Relaxed structures: amorphous SiO2/HfO2 with an oxide layer of 75% Ba and 25% Te

Each slab has the added oxide between SiO2 below and HfO2 above. Learned potentials melted, quenched and relaxed it. DFT then relaxed only its middle, for up to 12 steps.

A slab (Ba6Hf24O106Si24Te2), relaxed in r2SCAN:
162
Lattice="10.5 0 0 0 10.5 0 0 0 30" pbc="T T F"
O 4.016 4.548 5.406
O 1.372 5.433 5.526
O 9.2 5.596 5.478
O 5.059 8.904 5.487
O 6.581 5.103 5.612
O 3.246 7.139 5.586
O 7.426 7.683 5.652
O 7.062 10.428 5.724
O 5.934 2.507 5.77
O 8.515 2.015 5.873
O 2.529 9.743 5.864
O 0.161 3.307 6.046
Si 2.9 5.617 5.994
Si 5.436 4.038 6.078
Si 7.759 6.128 6.061
O 0.315 0.647 6.176
Si 0.003 4.905 6.199
Si 3.629 8.592 6.158
Si 6.535 8.962 6.153
Si 7.073 1.446 6.304
Si 9.963 1.967 6.576
Si 1.467 10.311 6.949
O 2.956 5.472 7.619
O 5.168 4.098 7.693
O 7.894 6.068 7.671
O 0.84 8.974 7.668
O 10.377 5.223 7.798
O 3.792 8.636 7.793
O 6.391 8.9 7.792
O 7.075 1.338 7.922
O 2.117 0.875 8.023
O 9.82 1.981 8.196
O 5.305 6.587 8.152
Si 4.356 5.309 8.417
O 4.625 1.343 8.502
Si 5.158 8.145 8.535
Si 9.157 5.873 8.651
O 9.036 9.966 8.716
Si 10.246 8.878 8.864
O 9.591 7.409 9.048
Si 8.646 1.051 9.106
Si 3.17 1.052 9.249
Si 6.088 1.807 9.349
O 7.33 3.058 9.414
O 4.105 4.945 9.969
O 8.908 5.106 10.021
O 7.06 0.688 10.102
O 5.061 8.223 10.128
O 0.564 9.192 10.203
O 3.524 10.264 10.155
O 2.408 1.969 10.38
O 9.455 1.229 10.526
Si 7.835 4.049 10.585
O 5.239 2.597 10.72
O 6.516 4.904 11.005
Si 5.042 4.178 11.056
Si 4.096 9.135 11.123
O 2.723 8.336 11.605
Si 1.204 9.022 11.68
Ba 8.173 9.356 11.789
Si 1.903 1.627 11.923
O 8.495 3.31 11.856
Si 9.44 1.95 11.989
O 1.428 0.048 12.193
O 0.491 2.416 12.24
O 5.086 9.472 12.325
O 4.564 4.645 12.569
O 0.141 8.255 12.58
Te 4.937 6.631 12.755
O 8.778 0.942 13.027
O 3.019 1.795 13.043
Ba 5.468 1.306 13.369
O 6.521 6.583 13.631
Ba 0.291 6.386 14.304
O 3.866 6.849 14.337
O 1.747 4.237 14.399
Ba 1.72 0.517 15.074
O 4.124 9.545 15.188
Si 3.402 8.075 15.43
O 1.83 8.223 15.387
O 6.65 0.472 15.518
O 8.351 4.833 16.105
Ba 5.901 5.598 16.102
Te 2.222 3.945 16.152
O 3.63 2.625 16.272
O 0.88 2.615 16.494
Hf 5.678 9.705 16.533
O 7.075 8.192 16.622
O 4.212 7.584 16.763
O 10.497 6.298 17.015
Ba 7.619 2.139 17.264
Si 9.306 5.247 17.291
O 5.358 0.781 17.915
O 9.64 0.935 18.186
O 5.502 3.658 18.233
O 9.746 3.902 18.182
O 2.278 0.998 18.303
Hf 3.998 2.229 18.509
O 2.378 6.322 18.485
Hf 7.476 7.808 18.525
O 9.381 8.657 18.465
O 2.31 8.816 18.482
Hf 0.636 2.18 18.622
O 2.314 3.555 18.564
O 8.502 5.975 18.59
O 5.676 8.925 18.565
O 5.931 6.388 18.738
Hf 0.695 7.574 18.657
Hf 4.027 7.505 18.893
O 7.537 0.751 19.832
Hf 5.651 4.724 19.924
Hf 9.336 10.232 19.857
Hf 2.285 4.952 19.985
O 0.416 6.08 20.03
Hf 2.299 10.213 19.975
Hf 5.797 10.333 20.005
O 4.062 0.896 20.149
Hf 9.379 4.737 20.069
O 0.576 0.835 20.243
O 4.021 6.019 20.304
O 0.467 3.494 20.413
O 4.04 3.5 20.401
O 7.522 3.928 20.391
O 7.521 8.721 20.399
O 0.584 8.787 20.407
O 3.988 8.816 20.475
O 2.276 4.721 22.092
O 5.778 4.722 22.091
O 9.276 4.721 22.09
O 2.275 9.973 22.103
O 5.778 9.972 22.101
O 9.274 9.973 22.106
O 2.276 2.192 22.29
O 5.773 2.193 22.291
O 9.274 2.194 22.292
O 2.276 7.447 22.296
O 5.774 7.446 22.295
O 9.276 7.446 22.296
Hf 0.526 3.307 22.573
Hf 4.025 3.307 22.575
Hf 7.524 3.308 22.573
Hf 0.526 8.561 22.588
Hf 4.026 8.559 22.585
Hf 7.525 8.56 22.587
Hf 2.275 0.724 23.685
Hf 5.775 0.722 23.684
Hf 9.274 0.726 23.687
Hf 2.275 5.969 23.678
Hf 5.774 5.969 23.678
Hf 9.275 5.968 23.678
O 0.525 4.673 24.048
O 4.026 4.673 24.048
O 7.528 4.674 24.048
O 0.525 1.869 24.102
O 4.023 1.867 24.106
O 7.523 1.869 24.104
O 0.525 7.113 24.107
O 4.024 7.113 24.108
O 7.523 7.114 24.106
O 0.526 9.927 24.063
O 4.029 9.925 24.059
O 7.523 9.927 24.062

A slab (Ba6Hf24O106Si24Te2), relaxed in r2SCAN:
162
Lattice="10.5 0 0 0 10.5 0 0 0 30" pbc="T T F"
O 6.726 3.791 5.249
O 4.233 2.712 5.319
O 1.91 1.123 5.708
O 9.252 4.657 5.745
Si 5.255 3.833 5.934
O 4.84 5.424 5.912
O 0.233 6.815 6.062
O 0.331 9.541 6.084
Si 3.357 1.663 6.235
Si 7.985 3.82 6.277
O 4.16 0.255 6.463
O 8.543 8.26 6.537
O 8.288 2.269 6.595
Si 10.364 5.351 6.7
Si 10.164 8.204 6.697
Si 1.011 0.326 6.809
O 1.026 4.237 6.843
O 6.202 9.382 6.936
O 4.175 7.852 7.069
Si 4.406 6.244 7.278
Si 4.647 9.438 7.316
O 10.489 1.35 7.515
O 2.946 2.609 7.516
O 5.408 3.419 7.53
Si 7.622 9.087 7.59
O 7.623 4.59 7.667
O 3.037 5.492 7.669
Si 8.918 1.454 7.833
Si 2.288 4.052 7.844
O 8.337 10.475 7.927
O 1.908 10.267 8.034
O 9.9 5.67 8.232
O 10.433 8.205 8.311
Si 6.268 4.406 8.52
O 5.475 5.844 8.487
O 4.267 9.809 8.857
O 7.386 8.302 8.975
O 8.599 2.178 9.231
Si 10.288 6.881 9.238
Si 2.795 10.255 9.403
O 2.008 4.145 9.453
O 5.87 4.074 10.046
O 1.16 6.518 10.047
O 3.037 1.124 10.275
Si 2.38 5.482 10.349
O 3.876 6.036 10.273
O 9.08 6.881 10.302
Si 7.6 7.577 10.418
O 2.115 9.194 10.404
Si 5.276 5.394 10.839
Si 8.449 2.075 10.901
O 6.48 6.478 10.87
O 7.321 0.938 11.281
O 9.888 1.707 11.5
O 7.986 3.509 11.463
Ba 10.225 4.411 11.596
O 7.669 8.553 11.679
Si 3.38 1.187 11.879
O 2.263 4.973 11.883
Si 2.103 9.046 12.04
O 4.876 0.672 12.17
O 4.85 4.843 12.339
O 3.21 2.665 12.532
O 0.588 8.633 12.515
O 2.317 0.139 12.575
Si 6.429 0.875 12.623
O 3.221 8.092 12.571
Si 3.359 4.262 12.895
O 9.631 6.315 13.216
Si 7.494 8.581 13.299
O 6.636 2.11 13.631
Si 10.294 7.687 13.642
O 6.843 10.072 13.562
Ba 10.369 0.765 13.77
Ba 7.351 4.623 13.857
O 10.039 3.453 13.998
O 9.013 8.748 13.98
O 6.63 7.479 14.053
O 3.071 4.722 14.368
Ba 3.989 7.208 14.617
O 0.856 7.53 14.871
Te 5.256 1.865 15.399
O 5.396 3.697 15.605
Te 0.027 4.122 15.644
O 1.138 10.12 16.013
O 1.001 2.585 16.145
O 8.809 3.831 16.363
Ba 7.444 9.469 16.506
O 6.651 1.528 16.618
O 3.862 1.43 16.744
Hf 0.947 8.256 16.74
O 9.178 0.872 16.812
O 9.414 7.946 16.941
O 2.952 7.867 17.144
Ba 3.539 4.389 17.34
Hf 0.55 0.948 17.382
Hf 8.18 2.434 17.841
O 0.652 6.66 18.39
O 5.142 6.428 18.47
O 0.43 9.551 18.457
O 5.327 9.75 18.451
O 10.054 2.532 18.636
Hf 3.964 0.956 18.667
O 2.014 1.573 18.805
O 4.654 2.754 18.935
O 7.234 3.847 18.947
Hf 9.365 7.698 18.921
Hf 4.008 8.072 18.861
O 8.02 9.133 19.16
O 7.379 1.238 19.422
O 8.154 6.337 19.534
O 2.173 4.316 19.574
O 3.071 9.838 19.604
Hf 0.871 2.812 20.115
Hf 6.315 6.117 20.059
Hf 6.534 9.915 20.126
Hf 6.151 2.765 20.196
Hf 1.302 5.992 20.17
O 2.703 7.407 20.174
Hf 1.246 9.643 20.285
O 5.532 8.014 20.576
O 0.286 0.868 20.749
O 5.142 0.909 20.685
O 0.029 7.965 20.674
O 5.336 4.541 20.795
O 10.427 4.495 20.762
O 6.488 9.704 22.35
O 1.242 2.708 22.354
O 6.492 2.711 22.353
O 1.24 6.198 22.355
O 6.491 6.201 22.355
O 1.238 9.699 22.351
O 9.213 2.702 22.548
O 3.96 9.697 22.548
O 9.211 9.702 22.542
O 3.964 2.701 22.554
O 3.962 6.199 22.555
O 9.212 6.201 22.551
Hf 5.074 0.949 22.835
Hf 10.326 0.952 22.834
Hf 5.079 4.451 22.842
Hf 10.329 4.452 22.838
Hf 5.074 7.949 22.837
Hf 10.325 7.951 22.834
Hf 2.49 2.698 23.941
Hf 7.74 2.7 23.938
Hf 2.488 6.196 23.943
Hf 7.74 6.201 23.94
Hf 2.487 9.695 23.939
Hf 7.739 9.701 23.934
O 1.192 0.952 24.308
O 6.443 0.955 24.307
O 1.195 4.451 24.316
O 6.446 4.454 24.317
O 1.191 7.948 24.31
O 6.444 7.955 24.309
O 3.632 0.943 24.361
O 8.884 0.949 24.359
O 3.638 4.447 24.367
O 8.888 4.449 24.361
O 3.633 7.948 24.365
O 8.884 7.954 24.36

A slab (Ba6Hf24O106Si24Te2), relaxed in r2SCAN:
162
Lattice="10.5 0 0 0 10.5 0 0 0 30" pbc="T T F"
O 2.177 1.953 5.016
O 4.917 3.121 5.278
O 10.025 1.533 5.434
O 7.594 2.522 5.53
O 1.139 9.95 5.536
O 7.888 10.375 5.663
Si 1.027 1.058 5.794
Si 3.613 2.255 5.789
O 4.228 0.771 5.963
Si 8.544 1.323 6.079
Si 6.32 3.353 6.115
O 6.665 4.953 6.122
O 7.317 7.693 6.06
O 0.892 7.412 6.274
O 9.104 5.886 6.395
O 3.289 8.769 6.414
O 0.946 4.78 6.617
Si 1.653 8.799 6.583
Si 7.544 6.204 6.702
Si 7.343 9.203 6.663
Si 0.102 6.146 6.924
Si 4.272 9.977 6.932
O 3.107 3.1 7.089
O 5.803 9.532 7.055
O 1.308 1.248 7.4
O 6.145 2.661 7.593
Si 2.081 4.221 7.624
O 8.712 1.345 7.723
O 8.376 9.32 7.943
O 3.034 5.487 7.98
O 1.35 9.315 8.125
O 3.615 0.023 8.317
O 7.179 6.339 8.281
Si 2.012 0.276 8.511
O 10.498 6.438 8.504
Si 8.544 0.18 8.847
O 1.255 3.586 8.845
Si 6.275 2.945 9.204
O 5.83 4.474 9.491
Si 3.204 5.916 9.586
Si 6.238 6.02 9.576
O 9.941 0.428 9.707
O 4.678 6.657 9.732
O 7.366 0.217 9.937
O 7.715 2.636 9.854
Si 0.395 6.562 10.041
O 2.012 6.988 10.04
O 1.953 0.582 10.078
O 5.455 1.929 10.237
Si 1.314 3.896 10.427
O 2.853 4.581 10.52
Si 0.507 0.922 10.844
O 0.323 5.124 10.787
O 7.133 6.598 10.779
O 9.8 7.512 10.76
Si 6.95 1.549 11.018
Ba 4.423 9.805 11.006
O 0.756 2.555 11.133
Si 8.392 7.221 11.635
O 7.954 8.688 12.141
O 0.332 0.209 12.226
O 6.562 0.368 12.185
O 7.273 2.688 12.233
O 8.856 6.279 12.829
O 3.218 8.602 12.906
O 5.503 4.575 13.215
Si 7.117 9.669 13.175
Ba 0.68 8.343 13.33
O 5.693 8.914 13.484
Si 6.545 3.36 13.55
Te 3.649 5.184 13.823
Ba 9.787 2.049 13.889
O 0.807 4.03 14.081
Si 4.258 8.416 14.115
O 7.91 4.125 14.242
O 4.568 6.792 14.444
O 5.989 2.277 14.529
O 7.945 10.013 14.49
O 1.991 6.299 14.649
Te 8.026 5.932 14.78
Si 0.819 5.235 15.093
O 9.909 6.161 15.206
O 3.721 4.295 15.449
O 3.919 9.154 15.514
O 0.962 9.126 15.663
O 2.419 1.426 15.87
O 9.443 1.729 16.244
Ba 6.244 0.94 16.463
O 1.151 4.723 16.619
O 7.697 5.493 16.61
Hf 2.303 10.114 16.616
Ba 9.29 8.925 16.799
Hf 2.633 3.088 16.915
Ba 4.069 6.696 17.198
O 0.68 0.099 18.015
O 4.071 1.599 18.125
Hf 9.794 1.789 18.082
O 8.109 0.421 18.152
O 3.715 4.207 18.17
O 1.193 2.892 18.344
O 3.2 9.328 18.256
O 6.485 3.45 18.539
O 9.289 3.713 18.602
Hf 7.682 5.023 18.604
Hf 0.554 4.867 18.671
O 2.01 6.34 18.691
O 9.512 6.301 18.749
O 6.153 6.404 18.8
Hf 4.776 3.028 19.311
O 6.013 9.147 19.349
O 9.413 8.975 19.516
Hf 4.253 10.191 19.743
Hf 7.701 10.092 19.924
Hf 0.676 10.062 19.987
O 5.87 1.16 20.096
O 9.631 1.006 20.16
O 2.449 0.656 20.256
Hf 2.51 6.8 20.532
Hf 9.429 7.146 20.588
Hf 5.891 7.177 20.562
O 4.026 8.162 20.576
O 0.749 5.31 20.703
O 7.826 5.444 20.692
O 0.915 8.113 20.722
O 4.235 5.452 20.758
O 7.669 8.089 20.979
O 4.237 2.8 21.423
O 0.765 2.747 21.682
O 7.748 2.772 21.669
O 4.312 0.221 21.898
O 7.708 0.274 21.892
O 0.689 0.243 21.953
Hf 2.46 1.698 22.07
Hf 6.028 1.745 22.111
Hf 9.501 1.8 22.116
O 2.48 6.196 22.491
O 5.981 6.195 22.486
O 9.494 6.192 22.49
Hf 0.751 4.658 22.69
Hf 4.251 4.662 22.688
Hf 7.756 4.659 22.688
O 2.5 3.673 23.187
O 6.001 3.675 23.185
O 9.5 3.669 23.195
O 2.485 8.766 23.168
O 5.99 8.768 23.156
O 9.484 8.762 23.171
Hf 0.73 9.865 23.715
Hf 4.232 9.867 23.705
Hf 7.733 9.867 23.717
O 2.49 0.703 23.87
O 5.989 0.703 23.872
O 9.491 0.699 23.888
Hf 2.487 7.098 24.297
Hf 5.988 7.103 24.292
Hf 9.491 7.095 24.298
O 0.741 5.844 24.435
O 4.241 5.848 24.429
O 7.741 5.85 24.426
O 0.737 8.285 25.017
O 4.243 8.289 25.008
O 7.73 8.288 25.017

A slab (Ba6Hf24O106Si24Te2), relaxed in r2SCAN:
162
Lattice="10.5 0 0 0 10.5 0 0 0 30" pbc="T T F"
O 7.251 0.693 5.374
O 0.292 7.362 5.404
O 4.544 0.043 5.457
O 1.915 9.595 5.529
O 9.718 9.804 5.489
O 3.735 7.748 5.599
O 5.562 2.706 5.847
O 0.119 4.393 5.822
Si 5.759 1.071 6.011
Si 0.486 8.895 5.974
Si 3.477 9.357 5.979
Si 8.717 0.44 6.106
O 9.642 1.796 6.104
O 4.323 5.068 6.104
Si 0.344 5.976 6.301
Si 3.5 6.407 6.561
Si 5.507 4.121 6.719
Si 10.071 3.192 6.816
O 1.92 6.02 6.779
O 6.832 5.11 6.851
O 9.479 6.137 7.23
O 5.866 0.78 7.607
O 8.721 3.647 7.581
O 0.529 8.757 7.608
O 3.595 9.379 7.608
O 8.28 10.356 7.577
Si 8.234 5.179 7.718
O 0.654 3.058 8.033
O 4.152 6.838 7.988
O 6.113 8.684 7.993
O 5.189 3.599 8.227
Si 6.819 10.139 8.26
Si 4.563 8.34 8.412
O 0.574 0.648 8.604
Si 0.458 9.596 8.98
O 7.928 5.672 9.245
Si 0.543 2.059 9.291
Si 4.567 3.921 9.653
O 2.968 4.286 9.764
O 9.63 9.419 9.866
O 6.765 10.318 9.874
O 4.195 8.436 9.955
O 1.738 9.326 9.952
O 9.718 2.354 10.162
O 1.723 2.042 10.38
O 5.415 5.013 10.47
O 1.97 6.796 10.545
O 4.369 2.594 10.636
Si 2.698 8.178 10.61
Si 8.451 5.922 10.753
Si 2.816 3.076 10.876
O 9.624 4.835 11.081
O 9.054 7.349 11.121
Si 9.394 8.925 11.387
Si 9.405 3.258 11.456
Si 6.643 10.19 11.488
O 7.877 2.969 11.783
O 7.34 5.739 11.918
Si 5.827 5.213 12.01
O 5.781 8.93 12.031
O 8.166 9.841 11.998
O 6.126 1.085 12.135
O 3.169 8.382 12.221
O 2.468 3.517 12.4
O 0.013 8.999 12.502
O 10.35 2.984 12.729
O 4.934 6.39 12.722
Ba 0.932 6.495 12.745
Si 4.654 8.078 12.842
Si 6.777 2.423 12.851
O 5.746 3.805 12.893
Si 1.288 3.102 13.525
O 1.478 1.594 14.043
O 7.367 1.97 14.241
Ba 9.749 0.054 14.341
O 4.639 8.417 14.389
O 1.356 4.316 14.558
O 9.713 6.435 14.671
Te 3.238 0.591 14.818
Ba 3.974 4.785 15.015
Te 7.888 6.585 15.013
O 7.542 4.797 15.541
O 1.841 10.011 15.49
O 3.346 2.216 15.814
O 7.245 9.415 16.016
O 5.65 6.565 16.102
O 4.424 10.432 16.243
Hf 5.324 8.574 16.393
Ba 6.718 1.553 16.683
Ba 0.001 5.199 16.93
O 8.227 6.939 16.875
O 5.123 3.803 17.136
O 3.392 7.96 17.299
Hf 6.472 5.212 17.419
O 10.414 8.847 17.394
Hf 1.835 9.316 17.456
Hf 8.303 8.907 17.76
Hf 3.392 2.506 17.89
O 2.235 4.092 17.964
O 2.163 0.758 18.076
O 6.224 8.594 18.234
O 8.511 0.385 18.347
O 8.156 4.61 18.376
O 5.055 1.703 18.759
O 5.382 6.168 18.836
O 1.543 6.298 19.035
Hf 3.448 7.035 19.231
O 2.135 9.057 19.441
O 8.287 8.11 19.587
O 9.911 2.731 19.725
O 2.594 2.522 19.911
Hf 2.076 0.544 20.145
Hf 8.867 1.11 20.148
Hf 1.801 4.448 20.056
Hf 6.379 7.462 20.066
Hf 8.639 4.256 20.289
O 7.366 2.655 20.435
O 4.55 8.049 20.415
Hf 5.614 1.568 20.61
Ba 0.069 7.867 20.595
O 3.378 5.41 20.688
O 0.128 0.21 20.794
O 7.02 0.202 20.832
O 10.494 5.146 20.834
O 3.866 0.403 20.934
O 7.265 5.705 20.865
O 1.906 3.932 22.521
O 5.406 3.93 22.519
O 8.903 3.932 22.522
O 1.907 9.182 22.518
O 5.404 9.179 22.52
O 8.903 9.182 22.517
O 1.906 1.209 22.714
O 5.405 1.206 22.714
O 8.904 1.208 22.713
O 1.904 6.457 22.712
O 5.405 6.454 22.714
O 8.904 6.456 22.713
Hf 0.155 0.094 23.001
Hf 3.654 0.091 23.005
Hf 7.154 0.091 23.004
Hf 0.154 5.342 23.005
Hf 3.653 5.341 23.002
Hf 7.154 5.341 23.005
Hf 1.906 2.677 24.105
Hf 5.406 2.676 24.103
Hf 8.905 2.677 24.105
Hf 1.906 7.927 24.101
Hf 5.405 7.925 24.103
Hf 8.905 7.927 24.101
O 0.155 1.529 24.529
O 3.655 1.527 24.532
O 7.155 1.527 24.53
O 0.154 3.97 24.478
O 3.655 3.968 24.476
O 7.152 3.968 24.477
O 0.155 6.78 24.529
O 3.654 6.777 24.527
O 7.155 6.777 24.53
O 0.154 9.22 24.471
O 3.654 9.218 24.477
O 7.155 9.218 24.476

A slab (Ba6Hf24O106Si24Te2), relaxed in r2SCAN:
162
Lattice="10.5 0 0 0 10.5 0 0 0 30" pbc="T T F"
O 6.674 5.241 5.323
O 9.338 4.465 5.464
O 5.724 2.921 5.567
O 8.583 6.984 5.553
O 5.652 0.36 5.697
O 0.932 2.723 5.84
O 3.814 4.537 5.778
O 0.122 8.522 5.795
O 7.84 9.416 5.791
O 5.369 8.294 5.943
O 1.144 0.239 6.038
Si 5.435 4.437 6.022
Si 8.158 5.497 5.953
O 3.397 1.702 6.13
O 3.029 6.829 6.159
Si 9.041 8.372 6.209
Si 5.002 1.686 6.313
Si 0.051 3.935 6.418
Si 6.322 9.556 6.357
Si 1.845 1.586 6.54
O 1.177 5.092 6.64
Si 1.333 9.261 6.641
Si 2.759 5.348 6.741
O 2.973 9.179 6.684
Si 4.019 7.942 6.775
O 5.596 4.886 7.584
O 8.157 5.403 7.58
O 9.838 3.473 7.812
O 8.956 8.503 7.831
O 5.412 1.902 7.858
O 6.14 9.698 7.975
O 1.737 1.59 8.16
O 4.577 7.365 8.211
O 0.969 8.95 8.198
O 3.217 5.222 8.323
Si 8.679 4.283 8.63
Si 4.744 5.787 8.637
Si 9.995 9.21 8.843
O 9.903 0.354 8.893
O 7.448 3.324 9.089
Si 6.136 2.374 9.234
Si 0.856 1.029 9.413
Si 5.814 10.021 9.508
O 4.21 10.056 9.644
O 6.502 0.949 9.947
O 9.25 5.032 9.914
O 5.26 5.61 10.122
O 2.566 7.86 10.089
O 5.041 3.042 10.237
Ba 1.203 5.847 10.227
O 9.834 8.584 10.32
O 1.764 10.479 10.295
Si 2.965 9.331 10.418
O 0.41 2.177 10.464
O 6.463 8.92 10.494
Si 4.682 4.394 11.12
O 3.156 4.705 11.449
Si 10.127 1.848 11.872
Si 9.779 9.049 11.921
O 9.941 0.205 12.015
O 3.478 9.249 11.992
O 8.867 2.743 12.133
Si 6.631 8.758 12.106
Ba 8.003 5.629 12.181
O 5.599 4.427 12.435
O 8.217 8.838 12.39
O 6.023 7.415 12.682
O 0.274 8.165 12.769
O 5.86 10.099 12.824
O 0.817 2.085 13.075
Ba 6.612 2.255 13.14
Si 4.271 9.94 13.224
Ba 3.755 6.598 13.34
O 3.596 0.958 13.375
Te 1.674 0.426 13.575
O 8.009 4.262 14.33
O 3.884 9.124 14.528
O 0.22 5.634 15.31
O 1.453 0.708 15.359
O 9.66 8.824 15.627
O 6.66 8.47 15.666
O 5.987 3.475 15.822
Si 7.54 4.102 15.818
O 4.833 5.789 15.838
Ba 0.573 3.226 15.917
Hf 0.511 7.26 16.111
O 3.368 3.369 16.453
Si 4.701 4.252 16.453
Te 8.125 9.405 16.474
O 8.397 3.008 16.65
O 7.549 5.5 16.747
O 2.374 7.181 16.688
Hf 6.082 6.987 16.934
Ba 3.195 9.972 16.995
O 7.97 8.055 17.748
O 10.394 7.227 18.016
O 4.955 4.577 18.065
O 4.664 7.89 18.072
O 4.518 1.316 18.239
O 1.812 1.351 18.255
O 9.963 4.5 18.327
O 9.589 1.228 18.38
O 2.248 4.729 18.467
Hf 3.149 2.801 18.612
Hf 8.664 6.145 18.582
Hf 2.943 6.687 18.645
Hf 8.561 2.881 18.677
O 6.624 6.612 19.024
O 2.129 8.539 19.003
O 6.779 2.5 19.449
O 6.704 9.848 19.393
O 7.793 4.633 19.605
Hf 5.581 0.949 19.83
Hf 0.461 1.202 19.783
Hf 0.766 4.575 19.931
Hf 5.834 4.595 19.882
Hf 0.471 8.058 19.908
Hf 5.62 8.284 19.903
O 1.778 2.877 20.191
O 1.663 6.387 20.236
O 4.436 2.984 20.323
O 4.448 6.332 20.292
O 10.163 9.861 20.328
O 9.768 2.857 20.392
O 9.562 6.492 20.361
O 4.358 9.794 20.415
O 0.408 1.121 22.02
O 5.657 1.112 22.016
O 0.402 4.63 22.017
O 5.651 4.615 22.011
O 0.41 8.135 22.028
O 5.658 8.111 22.019
O 3.127 1.119 22.213
O 8.377 1.119 22.216
O 3.122 4.619 22.204
O 8.374 4.625 22.211
O 3.128 8.121 22.216
O 8.38 8.124 22.223
Hf 4.238 2.869 22.493
Hf 9.487 2.874 22.497
Hf 4.242 6.368 22.494
Hf 9.492 6.374 22.507
Hf 4.243 9.869 22.499
Hf 9.496 9.874 22.511
Hf 1.654 1.123 23.605
Hf 6.903 1.117 23.604
Hf 1.654 4.622 23.601
Hf 6.9 4.618 23.599
Hf 1.66 8.124 23.611
Hf 6.905 8.116 23.607
O 0.354 2.881 23.971
O 2.797 2.873 24.023
O 5.603 2.869 23.97
O 8.045 2.87 24.022
O 0.361 6.378 23.981
O 2.804 6.368 24.022
O 5.607 6.361 23.973
O 8.049 6.367 24.032
O 0.359 9.882 23.992
O 2.803 9.874 24.028
O 5.608 9.865 23.977
O 8.049 9.87 24.034

A slab (Ba6Hf24O106Si24Te2), relaxed in r2SCAN:
162
Lattice="10.5 0 0 0 10.5 0 0 0 30" pbc="T T F"
O 9.456 5.36 5.366
O 6.75 5.894 5.388
O 4.896 7.964 5.362
O 4.37 0.25 5.663
O 1.628 4.806 5.749
O 0.571 7.324 5.663
O 4.18 5.397 5.82
O 2.514 9.02 5.764
Si 5.356 6.507 5.981
O 6.089 2.103 6.129
O 3.513 2.834 6.108
Si 0.357 5.767 6.102
Si 4.083 9.208 6.087
O 0.042 10.028 6.117
Si 8.049 5.33 6.193
Si 1.043 8.726 6.323
Si 3.06 4.377 6.421
Si 4.574 1.642 6.481
O 7.927 3.803 6.702
O 8.487 1.21 6.898
Si 7.349 2.369 7.11
Si 9.803 0.37 7.321
O 8.207 6.273 7.514
O 5.62 6.753 7.564
O 0.142 5.611 7.723
O 4.476 9.098 7.667
O 1.114 8.47 7.915
O 0.369 1.413 8.025
O 2.906 4.525 8.044
O 4.504 1.344 8.085
O 9.441 9.755 8.449
Si 4.758 7.742 8.501
O 6.78 2.412 8.646
Si 9.351 6.058 8.628
O 3.315 7.041 8.668
Si 0.017 8.71 9.073
Si 5.69 1.359 9.268
Si 2.767 5.59 9.254
O 9.879 7.35 9.505
Si 0.561 1.06 9.706
O 8.854 5.038 9.681
O 6.449 10.489 9.716
O 5.229 7.91 10.009
O 0.629 9.9 10.074
O 1.465 5.77 10.289
O 1.995 1.48 10.395
O 9.99 2.003 10.49
O 3.469 4.641 10.451
Ba 6.575 4.961 10.503
O 3.782 10.109 10.546
O 5.335 2.237 10.585
O 7.792 8.235 10.793
Si 7.123 9.628 11.008
Si 4.51 8.787 11.184
Si 2.847 0.591 11.448
Si 2.098 4.74 11.458
Si 9.82 2.993 11.816
O 8.081 0.104 11.866
O 0.889 3.73 11.941
O 8.704 4.088 11.996
O 3.355 8.011 11.978
O 5.761 9.397 12.018
Si 5.184 2.326 12.204
Ba 9.326 6.677 12.191
O 3.748 1.588 12.4
O 5.043 3.86 12.604
O 5.447 6.386 12.588
O 2.089 10.187 12.565
O 2.808 5.225 12.836
O 6.502 1.805 12.97
Si 2.213 8.588 13.007
O 9.415 1.923 13.051
O 0.798 7.937 13.056
Si 7.986 1.072 13.166
Si 4.473 5.287 13.194
Ba 6.169 8.249 14.512
O 2.92 8.482 14.508
O 7.927 0.338 14.586
O 8.891 7.529 14.66
O 4.421 5.287 14.787
Te 3.656 0.628 14.992
Ba 10.275 9.787 15.222
O 1.859 1.034 15.299
O 4.37 2.272 15.45
Ba 1.898 3.69 15.47
O 6.848 6.503 16.176
Te 2.504 7.427 16.202
Hf 8.796 6.701 16.433
O 4.282 10.205 16.531
O 4.289 7.366 16.648
O 10.313 5.321 16.69
Hf 5.229 5.37 16.655
Ba 6.631 1.485 16.858
O 1.974 8.92 17.137
O 6.579 4.031 17.245
O 3.438 4.548 17.183
O 9.003 8.523 17.258
O 1.963 0.858 18.521
O 8.604 6.129 18.545
Hf 3.416 10.059 18.476
O 1.721 6.304 18.627
O 5.078 0.685 18.698
O 5.189 5.79 18.745
O 8.586 0.409 18.766
Hf 10.399 5.073 18.776
O 1.366 3.631 19.076
Hf 7.207 4.72 19.086
Hf 3.137 4.76 19.118
O 9.034 3.58 19.205
Hf 8.668 8.935 19.158
O 6.784 8.31 19.586
O 3.49 8.386 19.659
O 6.705 2.899 19.784
O 0 8.513 19.863
O 3.681 3.06 20.034
Hf 8.558 1.785 20.214
Hf 1.813 1.895 20.156
Hf 5.291 7.228 20.27
Hf 5.197 1.684 20.362
Hf 1.56 7.423 20.366
O 0.199 5.865 20.627
O 3.382 0.548 20.668
O 10.459 1.269 20.678
O 6.726 5.777 20.712
O 3.409 6.016 20.709
O 6.946 0.627 20.781
O 1.685 4.085 22.29
O 5.192 4.086 22.291
O 8.686 4.082 22.293
O 1.685 9.335 22.289
O 5.195 9.335 22.291
O 8.686 9.333 22.294
O 1.684 1.358 22.482
O 5.187 1.36 22.484
O 8.684 1.358 22.49
O 1.687 6.609 22.481
O 5.189 6.61 22.485
O 8.687 6.609 22.487
Hf 3.437 0.246 22.773
Hf 6.936 0.242 22.778
Hf 10.434 0.243 22.776
Hf 3.437 5.496 22.773
Hf 6.938 5.493 22.777
Hf 10.436 5.494 22.775
Hf 1.686 2.829 23.871
Hf 5.187 2.829 23.874
Hf 8.685 2.829 23.877
Hf 1.688 8.079 23.872
Hf 5.19 8.079 23.874
Hf 8.688 8.078 23.876
O 3.435 4.122 24.243
O 10.435 4.121 24.247
O 3.438 9.372 24.242
O 10.437 9.371 24.249
O 3.434 1.682 24.297
O 6.933 1.679 24.304
O 10.437 1.681 24.301
O 6.936 4.12 24.25
O 3.437 6.932 24.299
O 6.938 6.928 24.303
O 10.44 6.931 24.299
O 6.937 9.369 24.252
